Relaxed surfaces of IrO2 (P42/mnm)

Miller indices refer to the conventional cell with roughly a = 4.5 Å, c = 3.2 Å. A slab's termination, or an adsorbate's site, needn't be the most stable one. Unless it was free, the lattice is the bulk crystal's, which may come from another functional.

A (101) slab (10 Ir and 20 O atoms), relaxed in r2SCAN+rVV10:
30
Lattice="4.4718 0 0 0 5.4756 0 0 0 26.2362" pbc="T T F"
O 3.594 0.228 7.22
O 3.114 2.965 7.22
Ir 4.369 1.754 7.982
Ir 2.339 4.492 7.982
O 1.361 0.652 8.737
O 0.875 3.39 8.737
O 3.637 2.025 9.78
O 3.071 4.763 9.78
Ir 2.214 0.905 10.528
Ir 0.022 3.643 10.528
O 1.391 2.523 11.336
O 0.845 5.261 11.336
O 3.079 1.114 12.326
O 3.629 3.852 12.326
Ir 2.236 2.733 13.118
Ir 0 5.471 13.118
O 0.843 1.614 13.91
O 1.393 4.352 13.91
O 3.627 0.205 14.901
O 3.081 2.942 14.901
Ir 4.45 1.823 15.708
Ir 2.258 4.561 15.708
O 1.401 0.703 16.456
O 0.835 3.44 16.456
O 3.597 2.076 17.499
O 3.111 4.814 17.499
Ir 2.133 0.974 18.254
Ir 0.103 3.712 18.254
O 1.358 2.5 19.016
O 0.878 5.238 19.016

A (110) slab (10 Ir and 20 O atoms), relaxed in r2SCAN+rVV10:
30
Lattice="3.1599 0 0 0 6.3241 0 0 0 29.3865" pbc="T T F"
O 0 0 7.168
Ir 1.58 0 8.332
O 1.58 1.954 8.326
O 1.58 4.37 8.326
Ir 0 3.162 8.423
O 0 0 9.562
O 0 3.162 10.335
Ir 0 0 11.512
O 1.58 1.209 11.516
Ir 1.58 3.162 11.538
O 1.58 5.115 11.516
O 0 3.162 12.751
O 0 0 13.476
Ir 1.58 0 14.693
O 1.58 1.952 14.693
Ir 0 3.162 14.693
O 1.58 4.372 14.693
O 0 0 15.911
O 0 3.162 16.636
Ir 1.58 3.162 17.848
Ir 0 0 17.874
O 1.58 1.209 17.871
O 1.58 5.115 17.871
O 0 3.162 19.052
O 0 0 19.825
Ir 0 3.162 20.963
Ir 1.58 0 21.054
O 1.58 1.954 21.061
O 1.58 4.37 21.061
O 0 0 22.218

A (211) slab (14 Ir and 28 O atoms), relaxed in r2SCAN+rVV10 with the first 14 atoms held:
42
Lattice="5.4756 0 0 1.8285 6.829 0 0 0 25.7515" pbc="T T F"
O 0.701 1.275 10.789
O 3.439 0.93 11.186
O 3.87 5.894 11.832
O 6.608 5.549 12.23
Ir 1.828 0.973 12.354
Ir 2.743 4.387 12.354
O 4.353 3.225 12.478
O 1.615 2.881 12.876
O 5.694 1.015 13.522
O 2.956 0.671 13.919
Ir 5.48 2.923 14.044
Ir 6.395 6.337 14.044
O 2.529 5.175 14.168
O 5.267 4.831 14.566
O 3.862 3.628 6.088
O 3.031 6.379 7.217
Ir 3.607 2.508 7.509
O 6.014 4.319 7.532
Ir 4.225 4.943 7.49
O 2.003 2.02 8.431
O 4.735 1.628 8.834
Ir 0.94 0.455 8.937
Ir 1.766 3.943 8.954
O 4.413 6.185 9.086
O 1.643 5.816 9.549
O 5.677 3.955 10.185
O 2.967 3.594 10.52
Ir 4.572 2.424 10.669
Ir 5.479 5.865 10.678
O 3.87 2.965 15.219
O 1.168 2.626 15.554
Ir 2.738 1.466 15.767
Ir 3.666 4.869 15.767
O 4.404 0.331 15.872
O 3.406 6.79 16.241
O 2.041 4.901 16.886
O 4.828 4.505 17.241
Ir 6.335 3.378 17.313
Ir 5.46 0.036 17.524
O 2.476 2.269 17.506
O 5.322 1.871 17.828
O 7.039 6.194 19.063

A (210) slab (24 Ir and 48 O atoms), relaxed in r2SCAN+rVV10:
72
Lattice="6.3198 0 0 0 9.9992 0 0 0 26.319" pbc="T T F"
O 1.58 1.091 7.379
O 4.74 1.13 7.472
Ir 1.58 9.197 7.634
O 0.004 5.329 8.048
O 3.156 5.329 8.048
Ir 3.193 2.074 8.157
Ir 6.287 2.074 8.157
O 0.054 8.52 8.289
O 3.106 8.52 8.289
O 1.58 3.17 8.608
O 4.74 3.182 8.657
Ir 1.58 5.005 9.171
Ir 4.74 5.027 9.179
O 1.58 6.838 9.821
O 4.74 6.855 9.773
O 0.01 1.307 9.938
O 3.15 1.307 9.938
Ir 3.166 7.998 10.154
Ir 6.314 7.998 10.154
O 0 4.657 10.342
O 3.16 4.657 10.342
O 4.74 9.151 10.523
O 1.58 9.136 10.581
Ir 1.58 1.01 11.133
Ir 4.74 1.01 11.128
O 1.58 2.869 11.742
O 4.74 2.864 11.753
O 3.169 7.363 12.009
O 6.311 7.363 12.009
Ir 0.001 4.003 12.171
Ir 3.159 4.003 12.171
O 3.162 0.658 12.302
O 6.317 0.658 12.302
O 1.58 5.143 12.579
O 4.74 5.138 12.583
Ir 1.58 7.006 13.15
Ir 4.74 6.993 13.169
O 1.58 8.861 13.736
O 4.74 8.856 13.74
O 0.003 3.341 14.017
O 3.157 3.341 14.017
Ir 3.161 9.996 14.149
Ir 6.319 9.996 14.149
O 0.009 6.636 14.31
O 3.151 6.636 14.31
O 1.58 1.136 14.566
O 4.74 1.131 14.577
Ir 1.58 2.989 15.191
Ir 4.74 2.989 15.186
O 4.74 4.862 15.738
O 1.58 4.847 15.796
O 0 9.342 15.978
O 3.16 9.342 15.978
Ir 0.006 6.001 16.165
Ir 3.154 6.001 16.165
O 3.17 2.693 16.381
O 6.31 2.693 16.381
O 1.58 7.143 16.546
O 4.74 7.161 16.498
Ir 1.58 8.971 17.14
Ir 4.74 8.994 17.148
O 1.58 0.818 17.662
O 4.74 0.83 17.711
O 3.214 5.479 18.03
O 6.266 5.479 18.03
Ir 0.033 1.925 18.162
Ir 3.127 1.925 18.162
O 3.164 8.67 18.271
O 6.316 8.67 18.271
Ir 4.74 4.802 18.685
O 1.58 2.869 18.847
O 4.74 2.909 18.94

A (320) slab (36 Ir and 72 O atoms), relaxed in r2SCAN+rVV10:
108
Lattice="6.3198 0 0 0 16.1232 0 0 0 25.4822" pbc="T T F"
O 1.58 1.522 7.137
O 4.74 1.575 7.23
O 0.002 5.823 7.252
O 3.158 5.823 7.252
Ir 1.58 15.795 7.615
Ir 3.192 2.598 7.79
Ir 6.287 2.598 7.79
O 1.58 3.74 8.099
O 4.74 3.76 8.142
O 0.054 15.201 8.347
O 3.106 15.201 8.347
Ir 1.58 5.641 8.405
Ir 4.74 5.662 8.415
O 0.002 12.008 8.477
O 3.158 12.008 8.477
O 1.58 7.569 8.716
O 4.74 7.573 8.72
Ir 0.001 8.723 9.076
Ir 3.159 8.723 9.076
O 1.58 9.906 9.248
O 4.74 9.908 9.259
O 0.008 2.002 9.635
O 3.152 2.002 9.635
O 0.002 5.434 9.613
O 3.158 5.434 9.613
Ir 1.58 11.807 9.626
Ir 4.74 11.808 9.622
O 4.74 13.699 10.016
O 1.58 13.696 10.058
Ir 3.166 14.884 10.254
Ir 6.313 14.884 10.254
O 4.74 16.072 10.494
O 1.58 16.067 10.551
O 3.161 11.573 10.83
O 6.319 11.573 10.83
Ir 1.58 1.873 10.862
Ir 4.74 1.871 10.857
O 3.164 8.214 10.926
O 6.315 8.214 10.926
O 1.58 3.793 11.212
O 4.74 3.791 11.221
Ir 0.001 4.971 11.502
Ir 3.159 4.971 11.502
O 1.58 6.146 11.78
O 4.74 6.143 11.781
O 3.162 1.676 12.069
O 6.318 1.676 12.069
Ir 1.58 8.066 12.12
Ir 4.74 8.061 12.132
O 3.166 14.464 12.162
O 6.313 14.464 12.162
O 1.58 9.985 12.459
O 4.74 9.984 12.465
Ir 0 11.162 12.741
Ir 3.16 11.162 12.741
O 1.58 12.341 13.017
O 4.74 12.339 13.023
O 0.007 7.861 13.32
O 3.153 7.861 13.32
O 0.002 4.526 13.413
O 3.158 4.526 13.413
Ir 1.58 14.264 13.351
Ir 4.74 14.258 13.363
O 1.58 0.058 13.702
O 4.74 0.056 13.702
Ir 3.161 1.23 13.98
Ir 6.319 1.23 13.98
O 1.58 2.41 14.261
O 4.74 2.408 14.27
Ir 1.58 4.33 14.626
Ir 4.74 4.329 14.62
O 0.004 14.111 14.557
O 3.155 14.111 14.557
O 0.001 10.751 14.652
O 3.159 10.751 14.652
O 4.74 6.258 14.931
O 1.58 6.252 14.988
Ir 0.006 7.44 15.228
Ir 3.153 7.44 15.228
O 4.74 8.629 15.424
O 1.58 8.626 15.466
O 3.168 4.199 15.847
O 6.312 4.199 15.847
O 3.162 0.767 15.869
O 6.318 0.767 15.869
Ir 1.58 10.517 15.86
Ir 4.74 10.517 15.857
O 1.58 12.417 16.223
O 4.74 12.419 16.234
Ir 3.161 13.602 16.406
Ir 6.319 13.602 16.406
O 1.58 14.751 16.762
O 4.74 14.756 16.766
O 3.162 10.317 17.005
O 6.318 10.317 17.005
Ir 1.58 0.539 17.068
Ir 4.74 0.56 17.077
O 3.214 7.123 17.135
O 6.266 7.123 17.135
O 1.58 2.442 17.34
O 4.74 2.461 17.384
Ir 0.032 3.604 17.692
Ir 3.128 3.604 17.692
Ir 4.74 6.53 17.867
O 3.161 0.379 18.23
O 6.318 0.379 18.23
O 1.58 4.627 18.253
O 4.74 4.68 18.345

A (211) slab (28 Ir and 56 O atoms), relaxed in r2SCAN+rVV10 with the first 34 atoms held:
84
Lattice="7.0696 0 0 -2.8324 10.5785 0 0 0 26.1489" pbc="T T F"
O 5.653 0.341 10.937
O 4.237 5.63 10.937
Ir -0.004 3.775 11.062
Ir 3.531 3.775 11.062
Ir -1.42 9.064 11.062
Ir 2.115 9.064 11.062
O 2.825 1.919 11.186
O 1.409 7.208 11.186
O 1.784 4.474 11.583
O 0.368 9.763 11.583
O 1.037 0.052 12.23
O -0.379 5.341 12.23
O -0.004 2.607 12.627
O -1.42 7.896 12.627
Ir 2.825 0.751 12.751
Ir 6.36 0.751 12.751
Ir 1.409 6.04 12.751
Ir 4.943 6.04 12.751
O 4.237 4.185 12.876
O 2.821 9.474 12.876
O 4.613 1.451 13.273
O 3.196 6.74 13.273
O 2.449 2.317 13.919
O 1.033 7.607 13.919
O 1.409 4.873 14.317
O -0.008 10.162 14.317
Ir 0.702 3.017 14.441
Ir 4.237 3.017 14.441
Ir -0.714 8.306 14.441
Ir 2.821 8.306 14.441
O -0.004 1.161 14.566
O -1.42 6.451 14.566
O 6.025 3.717 14.963
O 4.609 9.006 14.963
O 4.542 4.681 6.439
O -0.366 9.254 7.238
O 1.327 1.094 7.612
O -0.093 6.222 7.606
Ir -1.167 4.69 7.842
Ir -2.097 9.801 7.791
Ir 1.292 9.847 7.843
O 5.804 2.825 7.891
Ir 3.409 4.734 7.868
O 4.242 8.056 7.852
O 3.165 10.552 8.194
O 3.872 1.011 8.644
O 2.432 6.076 8.869
O 2.77 3.45 9.237
O 1.495 8.559 9.218
Ir 2.11 1.538 9.332
Ir 5.689 1.579 9.334
Ir 0.659 6.723 9.349
Ir 4.202 6.83 9.334
O 0.01 4.865 9.483
O -1.367 10.27 9.532
O -1.057 7.491 9.869
O 0.382 2.169 9.98
O 5.28 3.09 10.547
O 3.87 8.39 10.554
O 3.857 4.571 15.634
O 2.458 9.885 15.588
O 2.876 7.101 15.947
O 4.213 1.831 15.969
Ir 2.117 5.311 16.16
Ir 5.649 5.275 16.171
Ir 4.237 10.535 16.176
Ir 0.73 10.562 16.161
O 1.283 3.51 16.295
O 0.076 8.656 16.257
O 0.364 6.05 16.629
O 1.803 0.552 16.789
O -0.315 1.555 17.305
O -1.816 6.852 17.291
O 5.638 4.052 17.642
Ir 1.568 2.253 17.695
Ir 4.948 2.294 17.71
Ir 3.47 7.593 17.726
O 4.168 9.333 17.658
O 4.325 0.437 17.889
O 2.82 5.741 17.905
Ir 0.014 7.585 17.924
O 1.756 8.177 18.243
O 3.219 2.829 18.295
O -0.702 7.669 19.464

A (310) slab (32 Ir and 64 O atoms), relaxed in r2SCAN+rVV10:
96
Lattice="6.3198 0 0 0 14.141 0 0 0 25.6328" pbc="T T F"
Ir 0.01 0.316 7.518
O 0.005 3.41 7.498
O 3.163 3.444 7.511
O 1.574 1.181 7.604
O 4.759 1.175 7.63
Ir 1.58 7.159 7.669
O 1.566 9.069 7.684
O 4.742 9.086 7.805
O 0.034 6.461 8.244
O 3.122 6.453 8.234
Ir 1.598 2.869 8.527
Ir 4.73 2.871 8.527
Ir 3.19 9.922 8.608
Ir 6.285 9.939 8.606
O 6.314 13.018 8.77
O 3.159 13.155 8.903
O 1.594 10.951 9.201
O 4.723 10.955 9.263
O 1.58 4.567 9.474
O 4.74 4.573 9.452
O 0.003 2.331 9.641
O 3.161 2.315 9.63
Ir 6.312 5.645 9.999
Ir 3.169 5.653 9.997
Ir 1.611 12.71 9.997
Ir 4.705 12.73 10.013
O 0.007 8.934 10.264
O 3.149 8.906 10.255
O 1.578 6.709 10.594
O 4.742 6.725 10.553
O 1.579 0.36 10.792
O 4.738 0.368 10.794
O 0.001 12.248 11.096
O 3.156 12.275 11.143
Ir 0.001 1.433 11.366
Ir 3.158 1.433 11.365
Ir 1.578 8.478 11.407
Ir 4.739 8.478 11.403
O 3.166 4.765 11.734
O 6.312 4.766 11.735
O 1.578 2.498 11.94
O 4.74 2.497 11.94
O 4.736 10.247 12.237
O 1.581 10.253 12.226
O 3.16 7.971 12.523
O 6.316 7.97 12.524
Ir 4.739 4.234 12.824
Ir 1.579 4.25 12.809
Ir 3.158 11.306 12.832
Ir 6.318 11.32 12.801
O 0 0.513 13.11
O 3.157 0.515 13.109
O 1.576 12.379 13.396
O 4.741 12.373 13.407
O 1.58 5.988 13.693
O 4.738 5.986 13.693
O 0.006 3.72 13.899
O 3.153 3.719 13.897
Ir 1.579 0.006 14.23
Ir 4.738 0.006 14.226
Ir 3.161 7.052 14.267
Ir 6.318 7.052 14.268
O 3.16 10.378 14.537
O 6.316 10.35 14.489
O 1.579 8.117 14.839
O 4.739 8.125 14.841
O 4.738 1.776 15.039
O 1.582 1.759 15.079
O 3.167 13.692 15.369
O 6.309 13.719 15.378
Ir 0.009 2.832 15.636
Ir 3.152 2.839 15.634
Ir 1.546 9.895 15.62
Ir 4.771 9.916 15.635
O 0.001 6.169 16.003
O 3.163 6.154 15.991
O 1.58 3.912 16.181
O 4.74 3.917 16.159
O 1.563 11.671 16.369
O 4.754 11.674 16.432
O 6.319 9.47 16.73
O 3.154 9.608 16.863
Ir 0.03 12.704 17.024
Ir 3.125 12.686 17.026
Ir 1.57 5.614 17.106
Ir 4.758 5.615 17.106
O 3.194 2.024 17.389
O 6.282 2.032 17.398
O 1.583 13.54 17.828
O 4.726 13.556 17.949
Ir 4.739 1.326 17.964
O 1.599 7.31 18.003
O 4.734 7.304 18.029
O 0.003 5.04 18.122
O 3.165 5.075 18.135
Ir 3.17 8.168 18.115

A (320) slab (18 Ir and 36 O atoms), relaxed in r2SCAN+rVV10 with the first 21 atoms held:
54
Lattice="3.1599 0 0 0 16.1232 0 0 0 26.6135" pbc="T T F"
O 1.58 13.697 11.209
Ir 0 14.883 11.446
O 1.58 16.069 11.684
O 0 11.545 12.012
Ir 1.58 1.86 12.066
O 0 8.299 12.121
O 1.58 3.775 12.449
Ir 0 4.961 12.687
O 1.58 6.147 12.924
O 0 1.623 13.252
Ir 1.58 8.062 13.307
O 0 14.5 13.361
O 1.58 9.977 13.69
Ir 0 11.162 13.927
O 1.58 12.348 14.164
O 0 7.824 14.492
Ir 1.58 14.263 14.547
O 0 4.578 14.601
O 1.58 0.055 14.93
Ir 0 1.24 15.167
O 1.58 2.426 15.404
O 0 15.693 7.186
O 1.58 11.315 7.311
Ir 0 12.375 7.748
O 1.58 13.589 7.976
Ir 1.58 15.481 8.332
O 0 5.805 8.417
O 1.58 1.29 8.685
Ir 0 2.46 9.014
O 1.58 3.665 9.162
O 0 15.273 9.541
Ir 1.58 5.577 9.557
O 0 12.071 9.641
O 1.58 7.492 9.933
Ir 0 8.665 10.238
O 1.58 9.879 10.338
O 0 5.34 10.767
Ir 1.58 11.782 10.816
O 0 2.107 10.889
O 0 14.103 15.747
Ir 1.58 4.334 15.81
O 0 10.764 15.837
O 1.58 6.239 16.225
Ir 0 7.443 16.367
O 1.58 8.611 16.69
O 0 4.102 16.958
Ir 1.58 10.529 17.043
O 0 0.838 17.058
O 1.58 12.442 17.389
Ir 0 13.641 17.609
O 1.58 14.759 18.131
O 0 10.316 18.19
Ir 1.58 0.583 18.26
O 0 0.597 19.399
